Relaxed surfaces of MgHgCd2S4 (I-42m)

Miller indices refer to the conventional cell with roughly a = 5.8 Å, c = 11.7 Å. A slab's termination, or an adsorbate's site, needn't be the most stable one. Unless it was free, the lattice is the bulk crystal's, which may come from another functional.

A (110) slab (6 Cd, 3 Hg, 3 Mg and 12 S atoms), relaxed in r2SCAN with the first 8 atoms held:
24
Lattice="7.1531 0 0 -2.4083 6.7356 0 0 0 24.7548" pbc="T T F"
S 3.547 2.541 11.31
Cd 3.577 0 11.386
Cd -1.204 3.368 11.386
S -1.234 5.908 11.462
Mg 0 0 13.445
S -0.032 2.449 13.445
Hg 2.372 3.368 13.445
S 2.428 5.941 13.445
S -1.262 5.928 7.036
S 3.449 2.609 7.228
Cd 3.289 0.214 7.717
Cd 5.651 3.566 7.717
Hg -2.313 6.669 9.203
S 0.072 2.533 9.345
Mg 2.378 3.364 9.274
S 2.384 5.815 9.345
S -1.253 5.922 15.432
S 3.614 2.493 15.54
Cd -1.148 3.395 15.568
Cd 1.162 6.674 15.568
Mg 2.16 3.518 17.124
Hg 6.724 0.302 17.161
S 0.02 2.645 17.689
S 2.261 5.826 17.689

A (102) slab (10 Cd, 5 Hg, 5 Mg and 20 S atoms), relaxed in r2SCAN:
40
Lattice="5.8259 0 0 0 16.5091 0 0 0 22.7471" pbc="T T F"
S 1.435 4.172 7.042
S 1.513 8.315 7.061
S 1.503 12.298 7.162
S 1.353 16.443 7.175
Hg 2.502 2.046 7.668
Cd 2.65 6.212 7.677
Mg 2.674 10.303 7.676
Cd 2.62 14.411 7.723
Mg 0.06 0 9.239
Cd 0.09 4.138 9.196
Hg 0.228 8.266 9.224
S 4.504 2.022 9.262
S 4.424 10.301 9.315
Cd 0.112 12.351 9.262
S 4.525 14.475 9.325
S 4.451 6.214 9.385
S 1.462 0.049 11.288
Cd 3.016 2.088 11.315
S 1.583 4.203 11.305
Mg 3.026 6.199 11.374
S 1.583 8.195 11.442
Cd 3.016 10.31 11.432
Hg 2.949 14.453 11.374
S 1.462 12.348 11.459
S 4.424 2.097 13.432
S 4.451 6.184 13.362
S 4.525 14.431 13.422
Cd 0.112 0.047 13.485
Hg 0.228 4.132 13.523
S 4.504 10.375 13.486
Mg 0.06 12.397 13.508
Cd 0.09 8.259 13.551
Cd 2.62 14.496 15.024
Mg 2.674 2.094 15.071
Cd 2.65 6.185 15.07
Hg 2.502 10.352 15.079
S 1.503 0.1 15.585
S 1.353 12.463 15.572
S 1.513 4.083 15.686
S 1.435 8.226 15.705

A (101) slab (12 Cd, 6 Hg, 6 Mg and 24 S atoms), relaxed in r2SCAN:
48
Lattice="5.8259 0 0 0 13.0663 0 0 0 30.0242" pbc="T T F"
S 1.015 9.65 7.601
S 4.225 3.211 7.813
Hg 0.088 4.73 8.316
Cd 2.754 8.688 8.778
Cd 5.444 1.277 8.93
S 4.253 12.257 8.988
S 1.794 5.99 9.295
Mg 0.021 10.506 9.56
Mg 2.99 3.905 9.856
S 1.535 1.999 10.389
S 4.487 8.581 10.49
Cd 2.942 12.941 10.982
Cd 0.099 6.6 11.178
S 1.359 11.077 11.628
S 4.441 4.58 11.705
Hg 2.957 9.257 12.446
Hg 0.075 2.56 12.474
S 4.308 0.647 13.034
S 1.477 7.239 13.188
Cd 2.992 5.268 13.689
Cd 0.009 11.768 13.652
S 1.587 3.261 14.395
S 4.445 9.792 14.459
Mg 2.96 1.313 14.965
Mg 0.047 7.896 15.059
S 4.5 5.948 15.629
S 1.532 12.483 15.565
Cd 0.079 3.941 16.335
Cd 2.922 10.507 16.372
S 4.389 1.97 16.836
S 1.395 8.562 16.99
Hg 2.988 6.649 17.551
Hg 0.044 13.019 17.578
S 1.528 4.629 18.319
S 4.272 11.199 18.397
Cd 3.012 2.609 18.846
Cd 0.029 9.335 19.042
S 1.575 0.628 19.535
S 4.448 7.211 19.635
Mg 0.077 5.305 20.168
Mg 2.934 11.77 20.465
S 4.707 3.22 20.729
S 1.34 10.018 21.036
Cd 2.531 7.932 21.094
Cd 5.667 0.521 21.246
Hg 3.001 4.479 21.708
S 1.312 5.998 22.211
S 3.928 12.626 22.423

A (001) slab (6 Cd, 3 Hg, 3 Mg and 12 S atoms), relaxed in r2SCAN:
24
Lattice="5.8259 0 0 0 5.8259 0 0 0 31.9235" pbc="T T F"
Cd 0 2.913 8.38
S 4.255 1.209 8.632
S 1.571 4.617 8.632
Mg 0 0 10.122
Hg 2.913 2.913 10.067
S 1.389 1.427 11.55
S 4.437 4.398 11.55
Cd 2.913 0 13.007
Cd 0 2.913 13.07
S 4.306 1.499 14.526
S 1.52 4.327 14.526
Hg 0 0 15.962
Mg 2.913 2.913 15.962
S 1.52 1.499 17.397
S 4.306 4.327 17.397
Cd 2.913 0 18.917
Cd 0 2.913 18.854
S 4.437 1.427 20.373
S 1.389 4.398 20.373
Mg 0 0 21.802
Hg 2.913 2.913 21.857
S 1.571 1.209 23.292
S 4.255 4.617 23.292
Cd 0 2.913 23.543
